Relaxed structures: Pmn21 Cu2MgSiS4(010) on F-43m BeSe(111)A

2 cells of Cu2MgSiS4(010) on 8 of BeSe(111)A, with [100] along [10-1]; the film is strained by +2.6% and −2.9% in the plane and +0.5% along its normal. The learned potential PET-MAD placed the film on the substrate, for up to three pairs of terminations. DFT then relaxed up to 6 Å on each side of the interface, with the rest of the substrate held and the rest of the film rigid, and the same atoms of each slab alone.

The interface (64 Be, 24 Cu, 12 Mg, 48 S, 64 Se and 12 Si atoms), relaxed in r2SCAN+rVV10:
224
Lattice="7.291 0 0 0 12.6283 0 0 0 53.76" pbc="T T F"
Be 1.828 3.153 6.517
Be 5.473 9.467 6.517
Se 5.47 1.049 6.582
Se 1.827 1.054 6.615
Se 0.009 4.203 6.615
Se 3.643 4.205 6.616
Se 1.825 7.363 6.582
Se 5.473 7.368 6.615
Se 3.655 10.517 6.615
Se 7.289 10.519 6.616
Be 3.772 2.031 7.485
Be 7.172 2.031 7.482
Be 1.823 5.4 7.485
Be 0.126 8.345 7.485
Be 3.527 8.345 7.482
Be 5.469 11.714 7.485
Be 5.473 5.257 7.556
Be 1.827 11.571 7.556
Se 0 2.102 9.711
Se 3.65 2.103 9.715
Se 1.825 5.264 9.715
Se 5.47 5.261 9.732
Se 0.004 8.418 9.715
Se 3.646 8.416 9.711
Se 1.825 11.575 9.732
Se 5.471 11.578 9.715
Be 1.823 3.156 10.45
Be 5.468 9.471 10.45
Be 3.667 0.012 10.456
Be 7.273 0.012 10.456
Be 5.471 3.134 10.456
Be 0.022 6.326 10.456
Be 3.628 6.326 10.456
Be 1.825 9.448 10.456
Se 0 0 12.68
Se 3.646 0 12.68
Se 1.823 3.157 12.68
Se 5.468 3.157 12.68
Se 0 6.314 12.68
Se 3.646 6.314 12.68
Se 1.823 9.471 12.68
Se 5.468 9.471 12.68
Be 1.823 1.052 13.424
Be 5.468 1.052 13.424
Be 0 4.209 13.424
Be 3.646 4.209 13.424
Be 1.823 7.367 13.424
Be 5.468 7.367 13.424
Be 0 10.524 13.424
Be 3.646 10.524 13.424
Se 1.823 1.052 15.656
Se 5.468 1.052 15.656
Se 0 4.209 15.656
Se 3.646 4.209 15.656
Se 1.823 7.367 15.656
Se 5.468 7.367 15.656
Se 0 10.524 15.656
Se 3.646 10.524 15.656
Be 0 2.105 16.401
Be 3.646 2.105 16.401
Be 1.823 5.262 16.401
Be 5.468 5.262 16.401
Be 0 8.419 16.401
Be 3.646 8.419 16.401
Be 1.823 11.576 16.401
Be 5.468 11.576 16.401
Se 0 2.105 18.633
Se 3.646 2.105 18.633
Se 1.823 5.262 18.633
Se 5.468 5.262 18.633
Se 0 8.419 18.633
Se 3.646 8.419 18.633
Se 1.823 11.576 18.633
Se 5.468 11.576 18.633
Be 0 0 19.377
Be 3.646 0 19.377
Be 1.823 3.157 19.377
Be 5.468 3.157 19.377
Be 0 6.314 19.377
Be 3.646 6.314 19.377
Be 1.823 9.471 19.377
Be 5.468 9.471 19.377
Se 0 0 21.61
Se 3.646 0 21.61
Se 1.823 3.157 21.61
Se 5.468 3.157 21.61
Se 0 6.314 21.61
Se 3.646 6.314 21.61
Se 1.823 9.471 21.61
Se 5.468 9.471 21.61
Be 1.823 1.052 22.354
Be 5.468 1.052 22.354
Be 0 4.209 22.354
Be 3.646 4.209 22.354
Be 1.823 7.367 22.354
Be 5.468 7.367 22.354
Be 0 10.524 22.354
Be 3.646 10.524 22.354
Se 1.821 1.049 24.553
Se 5.469 1.049 24.553
Se 3.645 4.226 24.61
Se -0.001 4.256 24.6
Se 1.841 7.361 24.557
Se 5.449 7.362 24.557
Se -0.001 10.551 24.605
Se 3.645 10.555 24.612
Be 3.645 2.1 25.244
Be -0.001 8.41 25.193
Be -0.001 2.135 25.255
Be 3.645 8.442 25.324
Be 1.84 5.287 25.38
Be 5.45 5.287 25.38
Be 1.814 11.605 25.374
Be 5.476 11.605 25.373
Se 7.29 1.925 27.368
Se 7.29 8.327 27.363
Se 3.644 2.02 27.456
Se 3.644 8.256 27.48
Se 1.892 5.189 27.734
Se 5.397 5.189 27.734
Se 1.754 11.51 27.737
Se 5.535 11.51 27.737
Be 7.29 6.157 27.768
Be 3.644 12.467 27.782
Be 1.691 3.011 28.082
Be 5.598 3.011 28.082
Be 1.881 9.329 28.088
Be 5.407 9.329 28.088
Cu 1.775 0.013 29.952
Cu 5.51 0.013 29.953
Cu 1.818 6.336 29.956
Cu 5.466 6.337 29.957
S 1.722 2.343 30.152
S 5.566 2.343 30.153
S 1.727 8.657 30.155
S 5.561 8.656 30.156
S 7.288 5.304 30.965
S 7.288 11.616 30.987
Si 7.289 3.172 31.118
Si 7.29 9.485 31.12
Mg 3.644 3.269 31.334
S 3.642 5.706 31.263
Mg 3.644 9.583 31.344
S 3.642 12.025 31.25
S 7.29 2.515 33.145
S 7.29 8.821 33.145
Mg 7.287 0.048 33.163
Mg 7.287 6.357 33.151
Si 3.642 0.024 33.306
Si 3.642 6.338 33.313
S 3.644 2.162 33.485
S 3.644 8.476 33.493
Cu 1.821 3.278 34.303
Cu 5.468 3.274 34.307
Cu 1.817 9.593 34.303
Cu 5.472 9.589 34.307
S 5.33 5.547 34.374
S 1.953 5.55 34.375
S 1.956 11.864 34.374
S 5.327 11.861 34.373
S 1.699 2.388 36.431
S 5.603 2.378 36.431
S 1.699 8.702 36.431
S 5.603 8.693 36.431
Cu 1.828 0.102 36.524
Cu 5.432 0.081 36.528
Cu 1.828 6.417 36.524
Cu 5.432 6.395 36.528
S 7.288 5.326 37.378
S 7.288 11.64 37.378
Si 0.005 3.18 37.466
Si 0.005 9.494 37.466
Mg 3.653 3.195 37.659
S 3.633 5.664 37.739
Mg 3.653 9.509 37.659
S 3.633 11.978 37.739
S 7.279 2.508 39.496
S 7.279 8.822 39.496
Mg 0.005 0.038 39.581
Mg 0.005 6.353 39.581
Si 3.648 0.019 39.77
Si 3.648 6.334 39.77
S 3.641 2.165 39.861
S 3.641 8.479 39.861
Cu 1.786 3.242 40.706
Cu 5.474 3.255 40.713
Cu 1.786 9.556 40.706
Cu 5.474 9.569 40.713
S 1.955 5.537 40.806
S 5.34 5.54 40.804
S 1.955 11.851 40.806
S 5.34 11.854 40.804
S 1.708 2.373 42.837
S 5.576 2.376 42.837
S 1.708 8.687 42.837
S 5.576 8.69 42.837
Cu 5.432 0.091 42.95
Cu 5.432 6.406 42.95
Cu 1.861 0.087 42.952
Cu 1.861 6.401 42.952
S 7.289 5.314 43.745
S 7.289 11.628 43.745
Si 7.289 3.173 43.838
Si 7.289 9.487 43.838
Mg 3.642 3.204 44.115
Mg 3.642 9.518 44.115
S 3.647 5.685 44.178
S 3.647 11.999 44.178
S 7.284 2.477 45.867
S 7.284 8.791 45.867
Mg 7.29 6.283 45.99
Mg 7.29 12.598 45.99
Si 3.643 0.013 46.247
Si 3.643 6.327 46.247
S 3.638 2.188 46.389
S 3.638 8.502 46.389
Cu 1.838 3.513 46.582
Cu 5.436 3.513 46.58
Cu 1.838 9.827 46.582
Cu 5.436 9.827 46.58
S 1.942 5.598 47.283
S 5.344 5.599 47.284
S 1.942 11.912 47.283
S 5.344 11.913 47.284

The strained slab of Pmn21 Cu2MgSiS4(010) alone (24 Cu, 12 Mg, 48 S and 12 Si atoms), relaxed in r2SCAN+rVV10:
96
Lattice="7.291 0 0 0 12.6283 0 0 0 30.72" pbc="T T F"
S 1.708 2.439 6.695
S 5.582 2.439 6.695
S 1.708 8.753 6.694
S 5.582 8.753 6.695
Cu 1.793 0.334 7.361
Cu 5.495 0.334 7.361
Cu 1.793 6.648 7.361
Cu 5.495 6.648 7.361
S 7.29 5.344 7.592
S 7.289 11.659 7.592
Si -0.001 3.158 7.732
Si -0.001 9.472 7.732
Mg 3.645 3.135 7.987
Mg 3.645 9.449 7.987
S 3.644 5.633 8.097
S 3.644 11.948 8.097
S -0.001 2.541 9.801
S 0 8.856 9.801
Mg 7.288 0.059 9.855
Mg 7.288 6.374 9.856
Si 3.643 0.014 10.134
Si 3.643 6.329 10.134
S 3.645 2.156 10.217
S 3.645 8.471 10.217
Cu 1.796 3.257 11.032
Cu 5.495 3.252 11.035
Cu 1.796 9.571 11.032
Cu 5.495 9.566 11.035
S 1.93 5.54 11.135
S 5.355 5.537 11.134
S 1.93 11.854 11.135
S 5.355 11.851 11.134
S 1.698 2.388 13.175
S 5.602 2.379 13.174
S 1.698 8.703 13.175
S 5.602 8.693 13.174
Cu 1.828 0.103 13.267
Cu 5.432 0.081 13.271
Cu 1.828 6.417 13.267
Cu 5.432 6.395 13.271
S 7.287 5.326 14.121
S 7.287 11.64 14.121
Si 0.004 3.18 14.209
Si 0.004 9.495 14.209
Mg 3.652 3.195 14.402
Mg 3.652 9.509 14.402
S 3.632 5.664 14.482
S 3.632 11.978 14.482
S 7.278 2.508 16.239
S 7.278 8.822 16.239
Mg 0.004 0.039 16.324
Mg 0.004 6.353 16.324
Si 3.647 0.02 16.513
Si 3.647 6.334 16.513
S 3.64 2.165 16.604
S 3.64 8.479 16.604
Cu 1.785 3.242 17.449
Cu 1.785 9.556 17.449
Cu 5.473 3.255 17.456
S 1.954 5.537 17.549
S 5.34 5.54 17.547
Cu 5.473 9.569 17.456
S 1.954 11.851 17.549
S 5.34 11.854 17.547
S 1.707 2.373 19.581
S 5.575 2.376 19.581
S 1.707 8.687 19.581
S 5.575 8.691 19.581
Cu 1.86 0.087 19.695
Cu 5.432 0.092 19.693
Cu 1.86 6.401 19.695
Cu 5.432 6.406 19.693
S 7.288 5.314 20.488
S 7.288 11.628 20.488
Si 7.288 3.173 20.581
Si 7.288 9.487 20.581
Mg 3.641 3.204 20.858
S 3.646 5.686 20.921
Mg 3.641 9.518 20.858
S 3.646 12 20.921
S 7.283 2.477 22.61
S 7.283 8.791 22.61
Mg 7.289 6.284 22.733
Mg 7.289 12.598 22.733
Si 3.642 0.013 22.99
Si 3.642 6.327 22.99
S 3.638 2.188 23.132
S 3.638 8.502 23.132
Cu 1.838 3.513 23.325
Cu 5.435 3.513 23.323
Cu 1.838 9.827 23.325
Cu 5.435 9.828 23.323
S 1.941 5.598 24.026
S 5.343 5.599 24.027
S 1.941 11.912 24.026
S 5.343 11.913 24.027

The interface (64 Be, 24 Cu, 12 Mg, 48 S, 64 Se and 12 Si atoms), relaxed in r2SCAN+rVV10:
224
Lattice="7.291 0 0 0 12.6283 0 0 0 56" pbc="T T F"
Se 1.846 1.063 6.749
Se 5.451 1.058 6.743
Se 3.643 4.186 6.743
Se 1.805 7.372 6.743
Se 5.492 7.377 6.749
Se 7.289 10.5 6.743
Be 3.651 2.104 7.611
Be 0.005 8.419 7.611
Be 0.001 1.642 7.671
Be 2.219 5.487 7.669
Be 5.066 5.489 7.67
Be 3.646 7.956 7.671
Be 1.421 11.804 7.67
Be 5.864 11.801 7.669
Se 0.002 2.123 9.82
Se 3.647 2.105 9.845
Se 1.807 5.252 9.817
Se 5.487 5.253 9.821
Se 0.001 8.419 9.845
Se 3.648 8.438 9.82
Se 1.841 11.567 9.821
Se 5.452 11.566 9.817
Be 0 0 10.573
Be 3.647 0.022 10.568
Be 1.843 3.148 10.568
Be 5.451 3.147 10.568
Be 0.002 6.337 10.568
Be 3.646 6.314 10.573
Be 1.806 9.461 10.568
Be 5.488 9.462 10.568
Se 0 0 12.795
Se 3.646 0 12.795
Se 1.823 3.157 12.795
Se 5.468 3.157 12.795
Se 0 6.314 12.795
Se 3.646 6.314 12.795
Se 1.823 9.471 12.795
Se 5.468 9.471 12.795
Be 1.823 1.052 13.539
Be 5.468 1.052 13.539
Be 0 4.209 13.539
Be 3.646 4.209 13.539
Be 1.823 7.367 13.539
Be 5.468 7.367 13.539
Be 0 10.524 13.539
Be 3.646 10.524 13.539
Se 1.823 1.052 15.772
Se 5.468 1.052 15.772
Se 0 4.209 15.772
Se 3.646 4.209 15.772
Se 1.823 7.367 15.772
Se 5.468 7.367 15.772
Se 0 10.524 15.772
Se 3.646 10.524 15.772
Be 0 2.105 16.516
Be 3.646 2.105 16.516
Be 1.823 5.262 16.516
Be 5.468 5.262 16.516
Be 0 8.419 16.516
Be 3.646 8.419 16.516
Be 1.823 11.576 16.516
Be 5.468 11.576 16.516
Se 0 2.105 18.748
Se 3.646 2.105 18.748
Se 1.823 5.262 18.748
Se 5.468 5.262 18.748
Se 0 8.419 18.748
Se 3.646 8.419 18.748
Se 1.823 11.576 18.748
Se 5.468 11.576 18.748
Be 0 0 19.492
Be 3.646 0 19.492
Be 1.823 3.157 19.492
Be 5.468 3.157 19.492
Be 0 6.314 19.492
Be 3.646 6.314 19.492
Be 1.823 9.471 19.492
Be 5.468 9.471 19.492
Se 0 0 21.725
Se 3.646 0 21.725
Se 1.823 3.157 21.725
Se 5.468 3.157 21.725
Se 0 6.314 21.725
Se 3.646 6.314 21.725
Se 1.823 9.471 21.725
Se 5.468 9.471 21.725
Be 1.823 1.052 22.469
Be 5.468 1.052 22.469
Be 0 4.209 22.469
Be 3.646 4.209 22.469
Be 1.823 7.367 22.469
Be 5.468 7.367 22.469
Be 0 10.524 22.469
Be 3.646 10.524 22.469
Se 1.839 1.1 24.678
Se 3.647 4.209 24.684
Se 7.239 4.17 24.692
Se 1.806 7.414 24.678
Se 3.697 10.484 24.692
Se 7.289 10.523 24.684
Se 5.503 1.057 24.757
Se 5.433 7.371 24.757
Be 1.774 5.281 25.238
Be 1.87 11.595 25.236
Be 3.666 2.114 25.465
Be 5.445 5.266 25.477
Be 7.269 8.428 25.465
Be 5.49 11.581 25.477
Be 0.047 2.087 25.603
Be 3.598 8.401 25.603
Se 1.708 5.301 27.359
Se 1.936 11.615 27.357
Se 3.68 2.143 27.748
Se 7.255 8.458 27.748
Se 5.398 5.235 27.788
Se 5.537 11.549 27.789
Be 3.687 0.007 28.004
Se 0.148 2.035 27.968
Be 7.247 6.322 28.003
Se 3.496 8.349 27.967
Be 5.587 3.093 28.138
Be 5.348 9.408 28.138
Be 1.918 3.458 28.579
Be 1.728 9.773 28.578
Be 3.368 5.979 28.661
Be 0.278 12.293 28.661
Se 2.625 4.665 30.218
Se 1.026 10.981 30.217
S 3.764 1.392 31.844
S 7.192 7.706 31.843
S 7.174 1.431 31.894
S 3.781 7.745 31.894
Cu 3.664 3.628 32.153
Cu 7.288 9.942 32.156
Cu 0.022 3.545 32.561
Cu 3.64 9.859 32.561
S 5.486 4.81 32.807
S 5.467 11.125 32.809
Si 5.453 0.673 32.92
Si 5.503 6.987 32.919
Mg 1.837 0.657 33.172
Mg 1.828 6.971 33.172
S 1.876 4.48 33.398
S 1.787 10.794 33.398
S 5.463 1.281 34.988
S 5.495 7.594 34.988
Mg 5.451 3.765 35.053
Mg 5.504 10.078 35.054
S 1.831 1.631 35.422
Si 1.826 3.783 35.403
S 1.836 7.946 35.421
Si 1.839 10.097 35.403
Cu 7.264 0.55 36.248
Cu 3.682 0.54 36.26
Cu 7.277 6.85 36.256
Cu 3.695 6.868 36.251
S 0.095 4.56 36.381
S 3.548 4.575 36.387
S 0.116 10.886 36.388
S 3.569 10.877 36.38
S 3.792 1.404 38.409
S 7.179 1.394 38.41
S 3.792 7.718 38.409
S 7.179 7.708 38.41
Cu 0.018 3.68 38.502
Cu 3.622 3.702 38.506
Cu 0.018 9.994 38.502
Cu 3.622 10.016 38.506
Si 5.486 0.602 39.444
S 5.477 4.771 39.356
Si 5.486 6.916 39.444
S 5.477 11.085 39.356
Mg 1.842 0.587 39.637
Mg 1.842 6.901 39.637
S 1.823 4.432 39.717
S 1.823 10.746 39.717
S 5.469 1.274 41.474
S 5.469 7.589 41.474
Mg 5.485 3.744 41.559
Mg 5.485 10.058 41.559
Si 1.838 3.763 41.748
Si 1.838 10.077 41.748
S 1.831 1.618 41.839
S 1.831 7.932 41.839
Cu 3.664 0.527 42.691
Cu 7.266 0.54 42.684
Cu 3.664 6.841 42.691
Cu 7.266 6.855 42.684
S 0.145 4.559 42.784
S 3.53 4.557 42.782
S 0.145 10.873 42.784
S 3.53 10.871 42.782
S 3.766 1.406 44.816
S 7.189 1.409 44.816
S 3.766 7.72 44.816
S 7.189 7.723 44.816
Cu 0.051 3.695 44.93
Cu 3.622 3.691 44.928
Cu 0.051 10.009 44.93
Cu 3.622 10.005 44.928
S 5.478 4.783 45.723
S 5.478 11.097 45.723
Si 5.479 0.609 45.817
Si 5.479 6.924 45.817
Mg 1.831 0.578 46.093
Mg 1.831 6.892 46.093
S 1.836 4.411 46.156
S 1.836 10.725 46.156
S 5.473 1.305 47.846
S 5.473 7.62 47.846
Mg 5.479 3.813 47.968
Mg 5.479 10.127 47.968
Si 1.833 3.769 48.225
Si 1.833 10.083 48.225
S 1.828 1.594 48.367
S 1.828 7.908 48.367
Cu 0.028 0.269 48.56
Cu 3.626 0.269 48.559
Cu 0.028 6.583 48.56
Cu 3.626 6.583 48.559
S 0.132 4.498 49.261
S 3.533 4.498 49.262
S 0.132 10.813 49.261
S 3.533 10.812 49.262
